Relaxed structures: amorphous Al60Si20Y20 oxynitride with 30% N

A learned potential made each cell by melting and quenching, and DFT then relaxed it at 0 K.

A cell of the glass, with its volume free (Al25N17O40Si8Y8), relaxed in r2SCAN+rVV10:
98
Lattice="10.5486 0 0 0 10.5486 0 0 0 10.5486" pbc="T T T"
O 10.001 8.342 0.083
O 8.088 3.733 0.3
O 3.692 5.454 0.43
Al 0.933 4.13 0.524
Al 8.357 9.127 0.457
Y 8.835 1.606 0.618
O 6.895 8.273 0.838
O 6.607 1.339 0.865
O 8.895 6.183 0.916
O 4.236 8.163 0.933
O 6.344 5.497 1.072
N 1.873 9.538 1.181
O 4.773 3.368 1.258
Si 7.893 5.011 1.3
O 10.333 3.135 1.467
O 4.384 0.562 1.555
Al 0.165 9.101 1.705
N 9.144 10.112 1.742
Si 3.581 4.447 1.766
N 2.087 3.761 1.903
Al 3.593 9.585 1.892
Al 5.625 1.623 2.345
Y 5.624 7.081 2.637
O 8.342 1.878 2.943
Si 0.743 3.195 2.877
O 8.134 4.626 2.879
O 4.048 5.436 2.987
Al 8.136 0.159 3.104
O 0.32 8.152 3.187
O 6.361 0.057 3.393
O 0.79 1.712 3.545
N 4.199 8.907 3.509
N 5.799 2.646 3.895
Al 7.576 3.157 3.859
N 0.284 4.467 3.901
Al 9.226 5.131 4.323
O 6.352 5.874 4.394
Y 2.319 8.049 4.386
Si 5.489 9.558 4.445
O 6.618 8.352 4.495
O 8.971 10.004 4.507
Al 10.036 8.484 4.726
Y 4.737 4.492 4.879
Al 0.931 0.747 5.011
N 9.184 6.84 5.217
O 2.687 1.017 5.339
Al 5.8 1.542 5.434
O 2.531 3.626 5.444
N 8.374 3.859 5.418
Al 1.238 4.791 5.37
O 2.359 6.127 5.375
Al 7.303 6.986 5.358
N 0.911 9.462 5.571
N 5.265 10.36 5.921
Si 8.843 0.251 5.951
N 7.557 1.363 6.124
N 10.144 1.373 6.289
Si 3.045 2.335 6.253
O 3.502 8.151 6.352
N 4.71 2.647 6.47
Si 8.748 2.619 6.5
O 4.768 5.659 6.793
Al 3.262 6.532 6.846
O 0.25 5.043 6.858
O 8.592 9.554 6.95
Y 3.085 10.042 7.01
Al 9.307 6.255 7.121
O 7.413 6.671 7.129
N 2.175 1.916 7.651
Y 6.695 10.461 7.944
Al 5.977 6.073 7.992
Al 5.3 3.137 8.113
Al 0.239 2.102 8.236
N 8.986 2.715 8.202
O 2.37 6.161 8.28
O 10.24 7.322 8.26
Y 10.226 9.442 8.419
Al 0.908 5.189 8.527
O 9.172 5.378 8.843
O 5.784 1.668 8.904
N 6.324 4.488 8.863
O 2.033 9.337 8.921
Si 2.634 2.644 9.121
O 3.927 3.62 9.137
Al 8.089 4.018 9.094
O 5.174 7.175 9.094
N 1.151 3.485 9.361
O 5.194 9.889 9.547
O 8.246 10.073 9.532
O 0.317 0.8 9.575
O 3.097 1.337 10.05
Al 9.785 6.655 10.027
Y 2.647 7.344 10.126
Al 1.853 0.036 10.215
Al 5.534 8.36 10.309
Al 5.098 0.935 10.419
Al 5.223 4.572 10.446
O 0.817 5.841 10.361

A cell of the glass, with its volume free (Al25N18O42Si9Y9), relaxed in r2SCAN+rVV10:
103
Lattice="10.7753 0 0 0 10.7753 0 0 0 10.7753" pbc="T T T"
Al 7.62 1.712 0.517
O 5.897 8.287 0.646
O 2.599 1.681 0.655
O 3.333 8.731 0.67
O 8.717 8.992 0.791
Al 7.086 9.541 0.799
O 0.523 9.328 0.904
N 9.399 1.392 1.141
Y 8.413 6.325 1.222
Al 9.765 10.317 1.338
Y 1.408 5.46 1.413
O 6.26 5.749 1.447
O 8.519 4.032 1.646
N 0.338 3.616 1.792
O 10.431 6.811 1.915
O 6.699 2.019 1.984
Si 9.625 2.856 2.153
Si 2.691 1.262 2.281
Si 0.292 8.263 2.272
Al 3.412 9.019 2.49
O 7.094 9.929 2.54
N 3.744 0.013 2.584
O 1.128 0.925 2.71
N 1.843 7.982 2.776
Al 5.822 6.675 2.997
O 2.967 2.677 3.073
N 10.039 9.4 3.054
Y 6.905 3.821 3.183
O 2.494 5.168 3.287
N 7.644 7.088 3.341
Y 5.734 0.642 3.39
Al 8.171 8.868 3.442
N 4.407 7.795 3.522
O 5.155 5.103 3.555
N 9.529 2.652 3.826
Al 2.792 6.829 3.828
Al 0.518 10.541 3.825
Al 3.965 3.888 3.915
Y 0.955 3.473 4.197
O 5.197 2.581 4.46
O 1.868 10.009 4.847
O 7.574 1.079 5.031
O 10.13 0.361 5.058
Si 9.094 1.699 5.118
O 7.585 4.562 5.078
O 8.131 9.208 5.186
O 5.529 10.218 5.344
Y 8.635 6.433 5.359
N 10.768 5.049 5.491
O 3.375 4.17 5.578
N 2.541 6.876 5.695
O 10.434 7.939 5.734
Y 4.394 8.461 5.714
O 2.203 1.669 5.993
Al 9.802 9.565 5.973
Al 0.758 6.612 6.121
Al 7.12 10.517 6.137
Si 1.916 0.109 6.2
O 5.077 6.331 6.35
Si 3.466 5.613 6.374
Y 4.568 2.024 6.496
Al 7.679 3.656 6.537
N 9.119 2.449 6.662
O 0.597 10.343 7.012
O 3.207 10.295 7.12
Al 10.397 4.461 7.25
O 8.662 10.086 7.311
N 6.053 3.487 7.39
O 8.644 4.911 7.432
O 8.161 7.423 7.544
O 6.23 0.459 7.585
Al 5.391 5.221 7.777
O 0.417 6.055 7.815
N 3.535 5.222 7.996
Si 8.613 8.789 8.368
Al 9.384 2.151 8.458
O 10.601 3.452 8.735
Al 8.103 6.024 8.656
Al 0.245 10.208 8.708
Si 3.375 10.486 8.78
N 10.18 8.657 8.945
O 3.616 1.329 8.983
Al 6.209 10.379 9.091
Al 6.49 3.429 9.194
N 6.539 5.422 9.236
N 4.593 9.395 9.239
O 10.35 0.907 9.274
Al 10.747 6.952 9.261
O 7.338 9.065 9.295
O 1.918 9.968 9.418
Al 2.746 5.689 9.505
O 7.944 2.474 9.599
O 9.281 6.205 9.925
N 1.524 6.884 10.22
Al 3.628 2.668 10.338
O 2.41 4.126 10.406
O 4.247 6.571 10.352
N 5.208 3.455 10.493
Si 4.588 8.221 10.517
Y 0.603 2.483 10.648
O 6.686 0.282 10.683
Al 5.499 5.262 10.745
Al 1.755 8.626 10.656

A cell of the glass, with its volume free (Al25N17O40Si8Y8), relaxed in r2SCAN+rVV10:
98
Lattice="10.6232 0 0 0 10.6232 0 0 0 10.6232" pbc="T T T"
O 9.195 5.318 0.187
O 1.054 3.883 0.32
O 6.579 6.316 0.372
O 2.734 5.838 0.465
Al 4.731 0.731 0.659
Y 4.813 4.88 0.78
O 2.907 8.53 0.891
O 7.506 8.958 0.919
Al 7.269 2.715 1.261
N 0.791 10.417 1.304
N 9.086 2.415 1.499
N 6.235 1.266 1.554
Al 2.411 7.066 1.746
Al 7.021 7.422 1.68
Al 9.759 5.811 1.768
Al 10.236 1.016 1.9
O 3.771 3.34 1.896
O 0.696 6.616 1.906
Al 7.219 10.429 1.907
O 3.602 0.53 2.034
Al 2.408 9.895 2.017
O 8.651 7.074 2.259
O 6.52 3.894 2.38
Y 1.911 4.082 2.382
O 3.697 6.143 2.557
O 8.883 10.618 2.664
Y 10.276 8.602 2.776
O 0.602 2.2 2.944
Al 9.609 3.059 3.148
Y 4.815 2.123 3.243
O 2.02 8.554 3.167
O 6.373 9.871 3.309
N 9.61 4.811 3.357
N 6.187 7.212 3.4
Y 7.315 5.234 3.99
Al 4.574 6.471 4.029
Si 6.689 8.607 4.269
O 1.642 4.898 4.382
N 0.151 10.313 4.521
Al 8.937 10.542 4.518
O 0.103 7.265 4.569
O 8.325 8.824 4.642
Al 0.754 1.509 4.671
O 9.553 2.175 4.719
Al 0.031 5.5 4.733
O 2.502 2.006 4.757
N 4.763 4.711 4.879
Al 1.756 7.93 4.868
N 3.337 7.082 5.267
O 7.649 0.671 5.52
N 4.983 1.651 5.545
Al 3.039 5.22 5.468
O 5.803 9.004 5.573
N 7.409 3.741 5.804
O 7.904 6.474 5.833
Al 6.002 0.155 5.994
Al 5.57 3.462 5.972
Si 3.329 1.369 6.065
Al 8.369 2.23 6.061
O 2.806 10.406 6.073
Al 0.761 10.16 6.294
O 0.677 1.31 6.505
O 1.203 8.47 6.519
N 10.221 5.378 6.577
Y 9.447 7.825 6.605
Al 8.372 5.052 6.728
O 2.323 4.713 6.918
Y 3.861 8.614 6.915
O 9.668 10.046 7.248
Si 0.881 4.861 7.582
O 5.363 10.36 7.552
N 3.027 1.953 7.667
O 5.473 3.292 7.801
N 8.492 2.107 7.893
Al 1.214 1.847 8.073
O 0.48 3.415 8.256
Si 9.091 0.553 8.403
O 7.864 4.857 8.408
Al 7.117 3.207 8.537
Si 4.123 2.726 8.703
O 8.272 7.482 8.939
O 3.674 7.863 8.882
O 1.169 5.681 8.976
Al 5.954 10.62 9.136
N 0.005 0.925 9.3
N 7.796 10.492 9.267
N 3.53 3.974 9.627
O 2.118 9.892 9.558
O 4.975 1.644 9.669
Al 7.903 5.996 9.8
Al 8.402 8.922 9.944
Y 9.711 3.279 10.042
Si 2.108 4.801 10.01
Si 3.483 8.978 10.007
O 10.141 8.991 10.179
Si 0.625 10.183 10.216
O 7.15 3.364 10.268
N 4.888 9.801 10.369

A cell of the glass, with its volume free (Al25N17O40Si8Y8), relaxed in r2SCAN+rVV10:
98
Lattice="10.5524 0 0 0 10.5524 0 0 0 10.5524" pbc="T T T"
Al 1.403 0.678 0.043
O 9.58 4.079 0.005
O 4.26 7.961 0.111
O 8.185 9.296 0.09
Al 4.047 4.219 0.227
Al 4.125 9.762 0.25
N 10.239 7.158 0.54
O 5.487 3.146 0.578
O 6.847 6.508 0.577
O 0.279 9.93 0.578
Y 0.873 3.365 1.198
N 1.717 5.475 1.166
Al 5.173 6.874 1.261
N 4.43 5.223 1.738
N 1.441 1.279 1.793
Si 0.714 6.666 1.868
Y 7.031 9.885 2.005
O 3.541 10.05 1.964
Al 0.171 0.055 2.21
Al 5.312 3.609 2.338
Y 8.122 6.475 2.531
N 5.453 8.028 2.609
Al 3.003 1.076 2.702
O 2.218 7.352 2.68
Al 2.876 5.507 2.756
O 3.875 2.639 2.882
O 9.765 3.296 2.864
Al 3.668 8.526 2.938
N 9.05 0.371 2.967
O 6.021 0.977 3.035
N 10.252 6.061 3.091
O 6.74 3.993 3.204
N 8.194 8.45 3.448
O 1.511 4.205 3.549
O 0.474 9.605 3.723
Al 9.119 1.95 3.826
Si 10.437 4.549 3.787
Si 9.308 9.521 4.045
O 2.4 0.935 4.395
O 3.672 5.236 4.402
Si 6.289 1.176 4.59
O 7.512 6.01 4.57
O 3.807 8.7 4.655
O 7.627 2.179 4.833
Al 7.48 4.176 4.788
Y 6.105 7.862 4.804
Y 2.906 3.035 4.911
Al 0.955 0.211 5.122
O 10.383 1.702 5.134
N 9.547 4.256 5.242
O 6.637 10.278 5.273
O 5.056 1.846 5.42
N 9.494 9.786 5.78
Si 3.864 5.614 5.986
Al 2.929 8.5 6.105
Si 10.19 2.99 6.257
O 5.213 6.456 6.346
O 1.224 3.306 6.472
O 7.13 4.391 6.507
Y 8.58 6.18 6.528
N 2.683 6.693 6.549
O 7.511 8.017 6.536
Al 7.787 9.706 6.48
N 1.507 9.727 6.633
N 4.074 4.066 6.831
O 10.502 7.406 6.793
Si 10.487 9.054 6.999
Al 4.65 2.193 7.08
O 3.976 9.193 7.42
O 3.147 1.488 7.556
N 9.266 2.614 7.616
Al 5.825 4.346 7.618
Al 1.282 6.651 7.681
O 7.431 0.043 7.941
Al 2.789 10.374 7.948
Al 7.657 1.836 7.998
N 5.95 2.536 8.277
Y 2.2 3.507 8.442
Y 4.317 7.268 8.46
O 10.024 9.241 8.537
N 0.782 5.302 8.813
O 6.015 5.568 8.856
O 8.529 6.304 8.961
O 2.078 7.586 9.014
O 6.458 8.062 9.009
Al 9.505 2.687 9.458
O 3.51 5.312 9.475
Si 7.042 6.63 9.52
Al 6.955 9.712 9.455
O 0.537 1.965 9.748
O 7.946 1.888 9.829
O 2.739 10.412 9.754
Al 9.911 5.678 9.91
Al 2.006 6.138 10.036
Al 6.127 1.89 10.094
Al 9.832 8.793 10.257
N 5.705 0.096 10.44
O 2.784 3.043 10.512

A cell of the glass, with its volume free (Al25N18O42Si9Y9), relaxed in r2SCAN+rVV10:
103
Lattice="10.6695 0 0 0 10.6695 0 0 0 10.6695" pbc="T T T"
O 8.855 5.619 0.025
N 8.082 2.495 0.069
Si 3.794 7.418 0.098
Si 8.918 1.074 0.585
N 10.613 1.505 0.57
N 1.009 9.679 0.688
Al 6.373 2.755 0.796
O 3.307 5.844 0.83
Al 0.087 8.143 0.78
N 2.429 1.783 0.875
Al 4.31 4.367 0.927
O 6.054 4.633 0.86
O 6.812 9.126 0.902
Y 9.805 3.949 0.966
Y 7.115 6.562 1.057
Al 5.126 9.921 1.215
Si 1.204 0.513 1.386
O 5.78 1.116 1.387
N 3.908 8.498 1.392
O 9.164 8.09 1.586
O 0.888 7.169 2.006
N 8.58 0.452 2.128
Al 2.094 5.858 2.203
Al 8.133 9.403 2.151
O 0.849 4.613 2.352
O 3.704 3.795 2.513
Al 2.806 2.139 2.707
O 8.161 5.624 2.807
O 6.377 3.154 2.892
N 1.763 0.484 2.989
Y 2.279 8.867 3.003
Al 6.044 1.205 3.134
N 9.494 3.103 3.127
O 5.636 10.046 3.144
Al 7.912 4.008 3.437
O 2.776 6.613 3.596
Al 8.975 1.361 3.673
O 4.315 1.707 3.723
Si 0.273 3.826 3.706
Y 9.813 6.999 3.69
O 7.746 8.621 3.7
O 1.536 2.817 3.985
Al 4.864 3.471 4.029
O 5.5 7.53 4.332
Si 6.224 8.957 4.251
O 7.296 1.398 4.416
Al 1.108 1.084 4.594
Al 4.062 6.594 4.714
O 0.275 8.672 4.66
O 0.021 5.045 4.753
O 4.874 5.043 4.814
O 3.153 9.461 4.929
N 10.076 0.945 4.999
O 7.749 4.015 5.148
O 6.228 9.763 5.668
O 5.303 2.693 5.808
Y 4.185 0.599 5.898
Al 7.088 2.53 5.904
O 9.787 6.947 6.005
O 2.084 1.225 6.079
Y 6.642 5.584 6.166
Si 10.375 8.497 6.222
O 3.459 7.066 6.31
Al 9.304 0.548 6.538
Al 2.759 8.712 6.467
Al 10.587 5.378 6.598
N 9.112 9.443 6.886
O 7.928 1.518 7.041
O 7.036 7.428 7.022
Al 7.31 9.148 6.964
N 0.296 3.594 7.196
N 1.079 8.698 7.35
Al 1.123 1.967 7.368
O 7.057 3.852 7.538
O 3.783 9.697 7.452
N 1.312 6.038 7.677
O 10.292 1.13 7.91
O 5.193 5.905 7.947
Al 3.351 6.121 7.867
Y 5.056 3.436 8.15
O 9.255 5.522 8.115
O 4.672 1.318 8.256
O 3.141 4.36 8.257
Y 8.974 3.117 8.361
Al 1.378 4.394 8.475
Si 1.279 7.425 8.595
Al 6.115 7.364 8.597
N 6.372 9.343 8.579
Al 4.842 10.263 8.674
N 1.953 1.547 9.023
Y 0.306 10.178 9.157
N 2.863 7.404 9.3
Si 9.227 6.525 9.382
O 7.852 7.494 9.563
N 10.566 7.583 9.666
Al 7.541 9.279 9.932
Al 3.598 1.46 10.012
N 0.698 3.907 10.089
O 8.83 10.444 10.149
O 5.356 7.109 10.248
O 4.363 10.546 10.334
Si 1.231 2.346 10.363
O 4.65 2.965 10.439

A cell of the glass, with its volume free (Al25N17O40Si8Y8), relaxed in r2SCAN+rVV10:
98
Lattice="10.4315 0 0 0 10.4315 0 0 0 10.4315" pbc="T T T"
O 5.972 4.884 0.24
O 4.474 7.637 0.17
O 3.71 3.39 0.415
Al 1.933 4.016 0.45
Si 5.668 1.27 0.454
Al 3.08 1.569 0.543
Si 2.928 7.17 0.562
Al 8.868 7.485 0.679
O 6.692 10.383 0.747
Si 7.091 3.727 0.794
O 2.908 5.574 0.796
N 8.62 4.329 0.961
Al 0.571 9.973 1.145
Al 4.454 4.819 1.206
O 2.218 0.165 1.391
Y 4.19 9.509 1.4
O 9.844 0.967 1.491
O 10.124 8.493 1.637
N 4.688 1.357 1.858
N 1.145 3.646 2.027
N 7.764 7.131 2.126
O 2.785 7.827 2.056
O 6.527 3.315 2.319
Al 9.88 4.169 2.34
O 4.956 5.453 2.706
Y 8.172 0.966 2.89
Al 9.376 7.582 3.068
Al 5.15 2.48 3.177
N 5.213 8.962 3.244
Y 7.353 5.245 3.385
N 9.746 5.735 3.415
Al 6.84 8.144 3.39
O 8.961 3.055 3.492
Al 1.974 3.424 3.635
N 8.46 9.054 3.847
Y 3.984 6.982 3.853
N 3.744 3.176 4.074
O 6.05 1.356 4.313
O 1.03 2.049 4.435
Al 5.013 10.328 4.391
O 1.763 5.028 4.53
O 6.223 6.817 4.529
Si 0.184 5.367 4.851
Al 9.771 2.501 5.027
O 3.19 10.429 5.045
N 8.637 0.992 5.21
Si 9.043 9.735 5.287
Al 1.499 0.668 5.445
O 6.038 3.748 5.369
Si 4.327 3.835 5.492
O 10.404 6.844 5.597
N 0.371 9.586 5.581
O 4.367 5.514 5.794
Al 6.882 1.989 5.938
N 10.099 4.104 5.909
O 8.029 5.869 5.913
N 5.367 9.578 6.027
N 2.965 7.83 6.09
Al 6.239 5.833 6.176
Al 1.125 7.982 6.265
Si 3.679 9.348 6.292
N 8.256 8.828 6.64
O 3.537 3.379 6.872
Al 9.1 7.069 6.915
Si 6.561 8.831 6.941
O 0.983 1.429 6.989
O 8.184 2.775 6.996
Al 8.472 4.485 6.954
Al 3.325 6.265 7.134
O 6.083 7.291 7.194
N 6 1.689 7.541
Y 1.283 3.545 7.545
O 1.668 5.867 7.46
O 3.318 10.084 7.661
O 6.645 4.826 7.77
O 0.13 7.912 7.835
Y 10.216 10.2 7.894
Al 4.871 0.374 8.156
O 9.233 5.568 8.154
O 4.212 5.707 8.532
O 6.094 9.409 8.482
Al 7.692 2.046 8.568
Y 5.002 3.531 8.654
O 8.368 0.451 8.884
Al 0.804 6.566 8.971
O 9.47 2.858 9.285
Y 5.998 6.712 9.321
O 0.967 4.699 9.534
Al 7.374 9.723 9.686
N 4.404 0.858 9.836
Al 9.576 4.718 9.82
O 1.934 7.604 9.84
O 7.88 8.088 9.812
O 0.38 10.428 9.878
O 1.65 2.32 10.092
N 6.722 2.456 10.185
O 9.966 6.432 10.318
Al 10.409 1.715 10.351
